Relaxed surfaces of Nb2S (P4/nmm)

Miller indices refer to the conventional cell with roughly a = 3.3 Å, c = 9.1 Å. A slab's termination, or an adsorbate's site, needn't be the most stable one. Unless it was free, the lattice is the bulk crystal's, which may come from another functional.

A (001) slab (8 Nb and 4 S atoms), relaxed in r2SCAN+D4:
12
Lattice="3.338 0 0 0 3.338 0 0 0 30.944" pbc="T T F"
S 0.835 0.835 7.387
Nb 2.504 2.504 8.358
Nb 0.835 0.835 10.061
Nb 2.504 2.504 11.589
Nb 0.835 0.835 13.33
S 2.504 2.504 14.247
S 0.835 0.835 16.697
Nb 2.504 2.504 17.614
Nb 0.835 0.835 19.355
Nb 2.504 2.504 20.883
Nb 0.835 0.835 22.586
S 2.504 2.504 23.557
